Relaxed point defects in Li4Ca4Si2S5 (P-3m1)

Each is one defect in a periodic cell, named by the atoms that it adds and removes. Nearby atoms may have rearranged, and its site needn't be the most stable one. Unless it was free, the lattice is the bulk crystal's, which may come from another functional.

One S vacancy (Ca28Li28S34Si14, charge +2), relaxed in r2SCAN:
104
Lattice="7.9241 6.8625 0 9.9051 -3.4312 0 -3.962 0 -22.0952" pbc="T T T"
Si 1.979 -1.151 -21.571
Si 5.929 -1.155 -21.579
Si 0 2.27 -21.57
Si 3.956 2.283 -21.591
Si 7.931 2.283 -21.58
Si 11.886 2.273 -21.586
Si 5.942 5.705 -21.596
Li 3.972 -2.306 -20.088
Li -1.982 1.135 -20.096
Li 9.916 1.15 -20.098
Li 1.979 1.173 -20.089
Li 5.934 1.153 -20.096
Li 3.962 4.578 -20.116
Li 7.901 4.57 -20.091
Li 1.98 -1.143 -18.543
Li 5.941 -1.144 -18.539
Li -0.002 2.286 -18.546
Li 3.961 2.291 -18.539
Li 7.929 2.284 -18.539
Li 11.89 2.28 -18.541
Li 5.942 5.716 -18.535
S 3.96 -2.288 -17.725
S 7.922 -2.288 -17.727
S 1.982 1.145 -17.723
S 5.943 1.145 -17.729
S 9.906 1.144 -17.724
S 3.965 4.576 -17.729
S 7.925 4.576 -17.726
Ca 0 0 -16.031
Ca 3.961 0.001 -16.034
Ca 7.927 0.001 -16.033
Ca 1.981 3.432 -16.03
Ca 5.944 3.43 -16.032
Ca 9.905 3.428 -16.03
Ca 13.867 3.428 -16.034
S 1.983 -1.143 -14.389
S 5.943 -1.145 -14.388
S 9.903 -1.144 -14.389
S 3.963 2.286 -14.391
S 7.923 2.285 -14.386
S 11.891 2.29 -14.39
S 5.94 5.718 -14.387
Ca 7.929 -2.287 -12.738
Ca 1.98 1.146 -12.736
Ca 5.939 1.148 -12.736
Ca 9.911 1.146 -12.737
Ca 3.958 4.57 -12.734
Ca 7.926 4.574 -12.736
Ca 11.882 4.569 -12.735
S 3.963 -0.01 -11.052
S 7.916 0.003 -11.05
S 1.98 3.43 -11.052
S 13.878 3.436 -11.053
S -0.003 0 -11.048
S 5.943 3.431 -11.049
S 9.905 3.431 -11.046
Ca 1.977 -1.15 -9.418
Ca 5.94 -1.145 -9.406
Ca 9.898 -1.139 -9.43
Ca 3.961 2.275 -9.43
Ca 7.919 2.297 -9.417
Ca 11.897 2.294 -9.433
Ca 5.95 5.716 -9.415
S 7.9 -2.274 -7.675
S 5.944 1.113 -7.675
S 1.949 1.151 -7.733
S 9.928 1.163 -7.734
S 3.965 4.544 -7.733
S 7.926 4.575 -7.716
S 11.911 4.588 -7.672
Ca 3.871 0.052 -6.155
Ca 8.012 0.051 -6.152
Ca 13.869 3.326 -6.152
Ca -0.018 -0.007 -6.095
Ca 11.885 -0.002 -6.096
Ca 5.955 3.419 -6.097
Ca 9.908 3.447 -6.095
S 9.878 -1.139 -4.385
S 3.963 2.261 -4.393
S 7.922 2.263 -4.387
S 11.9 2.302 -4.39
S 5.93 5.725 -4.387
S 9.925 5.722 -4.384
Li 9.908 1.147 -3.552
Li 1.971 1.146 -3.549
Li 13.868 1.129 -3.541
Li 7.922 4.568 -3.524
Li 8.131 -2.418 -3.393
Li 5.938 1.392 -3.393
Li 11.68 4.451 -3.395
Li 9.955 -1.06 -1.973
Li 11.933 2.19 -1.975
Li 15.801 2.194 -1.975
Li 3.865 2.28 -1.968
Li 8.011 2.278 -1.976
Li 9.862 5.799 -1.979
Li 5.949 -1.142 -1.918
Si 7.908 -2.273 -0.512
Si 5.942 1.138 -0.518
Si 13.867 1.137 -0.516
Si 1.973 1.161 -0.507
Si 9.913 1.156 -0.505
Si 7.924 4.586 -0.549
Si 11.906 4.593 -0.516

One S vacancy (Ca28Li28S34Si14, charge +1, atomic moments summing to 0.2 μB), loosely relaxed in r2SCAN:
104
Lattice="7.9241 6.8625 0 9.9051 -3.4312 0 -3.962 0 -22.0952" pbc="T T T"
Si 1.98 -1.154 -21.56
Si 5.935 -1.155 -21.568
Si 0 2.272 -21.566
Si 3.958 2.28 -21.577
Si 7.926 2.281 -21.568
Si 11.887 2.277 -21.576
Si 5.942 5.704 -21.578
Li 3.966 -2.297 -20.11
Li -1.985 1.135 -20.109
Li 5.936 1.148 -20.109
Li 9.911 1.148 -20.109
Li 1.981 1.157 -20.11
Li 3.961 4.576 -20.12
Li 7.911 4.573 -20.11
Li 1.981 -1.145 -18.576
Li 5.941 -1.145 -18.572
Li 0 2.285 -18.573
Li 3.961 2.289 -18.568
Li 7.926 2.286 -18.571
Li 11.889 2.283 -18.568
Li 5.943 5.716 -18.567
S 3.962 -2.289 -17.72
S 7.923 -2.287 -17.721
S 1.982 1.143 -17.719
S 5.943 1.143 -17.722
S 9.906 1.143 -17.72
S 3.963 4.575 -17.721
S 7.924 4.575 -17.72
Ca 0.001 0 -16.041
Ca 3.961 -0.002 -16.039
Ca 7.924 0.002 -16.038
Ca 1.981 3.43 -16.04
Ca 5.944 3.429 -16.041
Ca 9.905 3.43 -16.042
Ca 13.868 3.43 -16.039
S 1.977 -1.148 -14.387
S 5.943 -1.146 -14.389
S 9.906 -1.145 -14.387
S 3.961 2.289 -14.386
S 7.924 2.292 -14.386
S 11.885 2.285 -14.386
S 5.946 5.715 -14.389
Ca 7.925 -2.287 -12.738
Ca 1.982 1.138 -12.738
Ca 5.942 1.142 -12.74
Ca 9.9 1.142 -12.738
Ca 3.964 4.579 -12.737
Ca 7.923 4.575 -12.738
Ca 11.888 4.574 -12.738
S 0.002 -0.004 -11.048
S 3.963 -0.008 -11.048
S 7.916 0.003 -11.047
S 1.981 3.43 -11.046
S 5.943 3.433 -11.048
S 9.902 3.431 -11.049
S 13.873 3.436 -11.049
Ca 1.982 -1.15 -9.403
Ca 5.943 -1.146 -9.394
Ca 9.89 -1.147 -9.412
Ca 3.969 2.275 -9.41
Ca 7.918 2.291 -9.403
Ca 11.893 2.301 -9.411
Ca 5.946 5.723 -9.404
S 7.911 -2.283 -7.689
S 1.967 1.148 -7.718
S 5.945 1.127 -7.691
S 9.915 1.15 -7.72
S 3.963 4.562 -7.717
S 7.922 4.576 -7.714
S 11.899 4.585 -7.688
Ca -0.013 -0.003 -6.075
Ca 3.923 0.023 -6.113
Ca 7.961 0.021 -6.112
Ca 11.886 0 -6.071
Ca 5.95 3.419 -6.076
Ca 9.909 3.443 -6.078
Ca 13.867 3.386 -6.113
S 9.88 -1.137 -4.39
S 3.962 2.263 -4.392
S 7.923 2.265 -4.391
S 11.901 2.303 -4.392
S 5.932 5.728 -4.389
S 9.924 5.72 -4.39
Li 1.967 1.146 -3.524
Li 9.911 1.15 -3.526
Li 13.869 1.133 -3.521
Li 7.924 4.569 -3.508
Li 8.054 -2.368 -3.424
Li 5.94 1.301 -3.425
Li 11.754 4.495 -3.427
Li 9.935 -1.088 -1.965
Li 11.917 2.229 -1.965
Li 15.819 2.229 -1.969
Li 3.898 2.28 -1.964
Li 7.984 2.278 -1.969
Li 9.882 5.77 -1.97
Li 5.944 -1.145 -1.923
Si 7.915 -2.275 -0.533
Si 5.943 1.143 -0.534
Si 13.867 1.143 -0.522
Si 1.974 1.156 -0.521
Si 9.911 1.155 -0.52
Si 7.924 4.583 -0.543
Si 11.897 4.588 -0.533

One S vacancy (Ca28Li28S34Si14, charge +2), relaxed in HSE06:
104
Lattice="7.9241 6.8625 0 9.9051 -3.4312 0 -3.962 0 -22.0952" pbc="T T T"
Si 1.978 -1.153 -21.569
Si 5.928 -1.154 -21.578
Si -0.001 2.266 -21.57
Si 3.956 2.283 -21.592
Si 7.933 2.281 -21.579
Si 11.887 2.271 -21.588
Si 5.942 5.705 -21.595
Li 3.973 -2.304 -20.09
Li -1.984 1.137 -20.097
Li 1.978 1.176 -20.091
Li 5.932 1.156 -20.096
Li 9.916 1.152 -20.097
Li 3.962 4.581 -20.117
Li 7.9 4.571 -20.092
Li 1.981 -1.144 -18.552
Li 5.941 -1.145 -18.551
Li -0.002 2.286 -18.555
Li 11.89 2.28 -18.551
Li 3.961 2.291 -18.549
Li 7.928 2.283 -18.55
Li 5.943 5.716 -18.546
S 3.961 -2.288 -17.734
S 7.922 -2.288 -17.735
S 1.982 1.144 -17.733
S 5.942 1.145 -17.736
S 9.906 1.145 -17.731
S 3.965 4.576 -17.738
S 7.925 4.576 -17.735
Ca 0.001 0.001 -16.044
Ca 3.961 0.001 -16.043
Ca 7.925 0.001 -16.044
Ca 1.982 3.432 -16.044
Ca 5.943 3.431 -16.044
Ca 9.906 3.431 -16.044
Ca 13.866 3.429 -16.043
S 1.981 -1.146 -14.391
S 5.944 -1.144 -14.399
S 9.906 -1.144 -14.392
S 3.962 2.289 -14.39
S 7.924 2.289 -14.393
S 11.884 2.287 -14.389
S 5.945 5.72 -14.394
Ca 7.92 -2.283 -12.731
Ca 1.982 1.14 -12.733
Ca 5.943 1.138 -12.732
Ca 9.9 1.142 -12.731
Ca 3.966 4.578 -12.733
Ca 7.922 4.575 -12.733
Ca 11.893 4.577 -12.733
S 1.983 3.431 -11.056
S -0.001 0.002 -11.048
S 3.959 -0.009 -11.042
S 7.918 0.005 -11.044
S 5.942 3.427 -11.046
S 9.91 3.433 -11.048
S 13.873 3.431 -11.042
Ca 1.972 -1.152 -9.429
Ca 5.946 -1.144 -9.421
Ca 9.892 -1.136 -9.444
Ca 3.961 2.274 -9.444
Ca 7.922 2.294 -9.43
Ca 11.896 2.291 -9.443
Ca 5.953 5.717 -9.431
S 7.888 -2.272 -7.66
S 5.943 1.102 -7.66
S 1.942 1.156 -7.734
S 9.935 1.167 -7.732
S 3.97 4.534 -7.733
S 7.923 4.573 -7.711
S 11.922 4.596 -7.663
Ca 3.845 0.065 -6.16
Ca 8.04 0.065 -6.163
Ca 13.866 3.295 -6.159
Ca -0.023 -0.007 -6.086
Ca 11.885 0 -6.086
Ca 5.958 3.412 -6.086
Ca 9.913 3.452 -6.088
S 9.873 -1.137 -4.379
S 3.962 2.257 -4.387
S 7.924 2.258 -4.379
S 11.904 2.304 -4.382
S 5.927 5.726 -4.38
S 9.927 5.723 -4.376
Li 1.967 1.149 -3.536
Li 9.911 1.149 -3.538
Li 13.868 1.127 -3.529
Li 7.923 4.569 -3.513
Li 8.179 -2.444 -3.358
Li 5.938 1.449 -3.36
Li 11.631 4.422 -3.361
Li 9.969 -1.05 -1.967
Li 11.938 2.17 -1.97
Li 15.798 2.176 -1.971
Li 3.85 2.282 -1.964
Li 8.027 2.28 -1.972
Li 9.852 5.809 -1.975
Li 5.948 -1.145 -1.906
Si 7.909 -2.272 -0.516
Si 5.942 1.14 -0.52
Si 13.869 1.135 -0.514
Si 1.969 1.165 -0.508
Si 9.917 1.16 -0.505
Si 7.925 4.588 -0.55
Si 11.905 4.593 -0.518

One S vacancy (Ca28Li28S34Si14, charge +1, atomic moments summing to 0.2 μB), relaxed in HSE06:
104
Lattice="7.9241 6.8625 0 9.9051 -3.4312 0 -3.962 0 -22.0952" pbc="T T T"
Si 1.979 -1.156 -21.564
Si 5.934 -1.154 -21.57
Si -0.001 2.268 -21.569
Si 3.958 2.277 -21.579
Si 7.928 2.279 -21.57
Si 11.886 2.274 -21.578
Si 5.942 5.705 -21.579
Li 3.966 -2.294 -20.111
Li -1.987 1.138 -20.11
Li 9.91 1.148 -20.11
Li 1.98 1.158 -20.111
Li 5.936 1.15 -20.109
Li 3.96 4.577 -20.121
Li 7.91 4.574 -20.111
Li 1.981 -1.146 -18.583
Li 5.941 -1.146 -18.578
Li 0 2.283 -18.58
Li 3.961 2.287 -18.576
Li 7.926 2.285 -18.578
Li 11.889 2.283 -18.577
Li 5.943 5.714 -18.575
S 3.961 -2.288 -17.727
S 7.923 -2.289 -17.727
S 1.982 1.143 -17.727
S 5.943 1.144 -17.728
S 9.906 1.143 -17.727
S 3.963 4.575 -17.729
S 7.924 4.575 -17.727
Ca 0.001 0 -16.047
Ca 3.961 0 -16.048
Ca 7.924 0 -16.048
Ca 1.981 3.431 -16.046
Ca 5.942 3.431 -16.047
Ca 9.905 3.43 -16.047
Ca 13.867 3.43 -16.048
S 1.982 -1.145 -14.38
S 5.943 -1.144 -14.38
S 9.903 -1.143 -14.381
S 3.963 2.286 -14.38
S 7.923 2.287 -14.38
S 11.887 2.289 -14.38
S 5.944 5.72 -14.381
Ca 7.924 -2.288 -12.73
Ca 1.979 1.143 -12.733
Ca 5.943 1.143 -12.73
Ca 9.905 1.144 -12.733
Ca 3.963 4.574 -12.732
Ca 7.923 4.575 -12.729
Ca 11.886 4.574 -12.729
S -0.001 0 -11.046
S 3.961 -0.002 -11.047
S 7.923 0.002 -11.047
S 1.981 3.431 -11.047
S 5.942 3.429 -11.047
S 9.905 3.429 -11.046
S 13.869 3.43 -11.047
Ca 1.977 -1.148 -9.406
Ca 5.943 -1.145 -9.401
Ca 9.898 -1.144 -9.412
Ca 3.964 2.281 -9.412
Ca 7.921 2.291 -9.405
Ca 11.891 2.292 -9.412
Ca 5.947 5.717 -9.406
S 7.909 -2.28 -7.691
S 5.942 1.124 -7.693
S 1.964 1.152 -7.729
S 9.92 1.151 -7.73
S 3.962 4.555 -7.727
S 7.923 4.573 -7.719
S 11.902 4.583 -7.691
Ca -0.009 -0.005 -6.07
Ca 3.894 0.038 -6.119
Ca 7.99 0.039 -6.119
Ca 11.885 0 -6.068
Ca 5.95 3.424 -6.069
Ca 9.906 3.439 -6.072
Ca 13.868 3.353 -6.118
S 9.88 -1.137 -4.382
S 3.962 2.264 -4.385
S 7.922 2.265 -4.383
S 11.899 2.303 -4.385
S 5.934 5.73 -4.38
S 9.925 5.717 -4.382
Li 1.967 1.146 -3.515
Li 13.869 1.136 -3.512
Li 9.91 1.151 -3.516
Li 7.924 4.569 -3.499
Li 8.064 -2.372 -3.415
Li 5.939 1.314 -3.416
Li 11.744 4.49 -3.417
Li 9.937 -1.089 -1.964
Li 11.918 2.225 -1.965
Li 15.821 2.226 -1.967
Li 3.897 2.28 -1.964
Li 7.985 2.278 -1.968
Li 9.881 5.769 -1.968
Li 5.945 -1.147 -1.925
Si 7.916 -2.274 -0.533
Si 5.943 1.145 -0.534
Si 13.868 1.143 -0.522
Si 1.973 1.159 -0.52
Si 9.913 1.158 -0.519
Si 7.926 4.585 -0.541
Si 11.895 4.589 -0.533

One S vacancy (Ca28Li28S34Si14), relaxed in HSE06:
104
Lattice="7.9241 6.8625 0 9.9051 -3.4312 0 -3.962 0 -22.0952" pbc="T T T"
Si 1.979 -1.157 -21.568
Si 5.94 -1.154 -21.574
Si -0.003 2.273 -21.573
Si 3.96 2.274 -21.573
Si 7.923 2.274 -21.572
Si 11.884 2.274 -21.574
Si 5.94 5.706 -21.574
Li 3.964 -2.287 -20.122
Li -1.988 1.145 -20.125
Li 5.941 1.147 -20.125
Li 9.902 1.143 -20.125
Li 1.98 1.151 -20.121
Li 3.959 4.577 -20.127
Li 7.915 4.574 -20.12
Li 1.981 -1.146 -18.597
Li 5.944 -1.145 -18.593
Li -0.001 2.284 -18.594
Li 3.964 2.286 -18.593
Li 7.924 2.283 -18.593
Li 11.887 2.284 -18.594
Li 5.942 5.716 -18.594
S 3.962 -2.288 -17.72
S 7.924 -2.288 -17.72
S 1.981 1.143 -17.719
S 5.943 1.143 -17.719
S 9.905 1.143 -17.72
S 3.962 4.575 -17.719
S 7.924 4.575 -17.72
Ca -0.001 0 -16.045
Ca 3.962 -0.001 -16.045
Ca 7.924 -0.001 -16.045
Ca 1.981 3.431 -16.046
Ca 5.943 3.431 -16.046
Ca 9.905 3.431 -16.045
Ca 13.868 3.431 -16.045
S 1.981 -1.144 -14.376
S 5.942 -1.145 -14.373
S 9.905 -1.142 -14.375
S 3.961 2.286 -14.376
S 7.924 2.287 -14.374
S 11.887 2.288 -14.376
S 5.943 5.716 -14.374
Ca 7.926 -2.29 -12.719
Ca 1.98 1.142 -12.715
Ca 5.942 1.144 -12.717
Ca 9.907 1.144 -12.716
Ca 3.961 4.573 -12.716
Ca 7.926 4.575 -12.715
Ca 11.882 4.574 -12.716
S -0.002 0 -11.045
S 3.964 -0.001 -11.046
S 7.923 -0.003 -11.045
S 1.981 3.43 -11.043
S 5.943 3.431 -11.047
S 9.903 3.428 -11.045
S 13.868 3.431 -11.046
Ca 1.981 -1.147 -9.385
Ca 5.941 -1.146 -9.378
Ca 9.907 -1.147 -9.383
Ca 3.962 2.286 -9.383
Ca 7.922 2.289 -9.382
Ca 11.884 2.287 -9.384
Ca 5.944 5.717 -9.382
S 7.923 -2.288 -7.714
S 1.981 1.139 -7.715
S 5.942 1.141 -7.715
S 9.902 1.14 -7.719
S 3.96 4.576 -7.716
S 7.924 4.574 -7.718
S 11.888 4.573 -7.712
Ca 3.954 0.005 -6.064
Ca 7.931 0.004 -6.063
Ca 9.904 3.43 -6.051
Ca 13.869 3.422 -6.063
Ca -0.003 -0.003 -6.046
Ca 11.885 0.001 -6.047
Ca 5.944 3.429 -6.045
S 9.889 -1.141 -4.381
S 3.962 2.277 -4.383
S 7.923 2.272 -4.386
S 11.888 2.299 -4.384
S 5.944 5.728 -4.379
S 9.92 5.709 -4.386
Li 7.879 -2.269 -3.512
Li 1.975 1.142 -3.504
Li 5.939 1.104 -3.515
Li 9.907 1.146 -3.504
Li 13.868 1.15 -3.501
Li 7.925 4.565 -3.5
Li 11.927 4.594 -3.519
Li 9.888 -1.152 -1.981
Li 5.941 -1.144 -1.966
Li 3.973 2.273 -1.982
Li 7.914 2.266 -1.982
Li 11.891 2.306 -1.981
Li 15.852 2.299 -1.981
Li 9.929 5.707 -1.983
Si 7.919 -2.274 -0.531
Si 5.943 1.149 -0.529
Si 1.978 1.154 -0.535
Si 9.906 1.157 -0.535
Si 13.867 1.153 -0.535
Si 7.926 4.583 -0.538
Si 11.891 4.588 -0.529
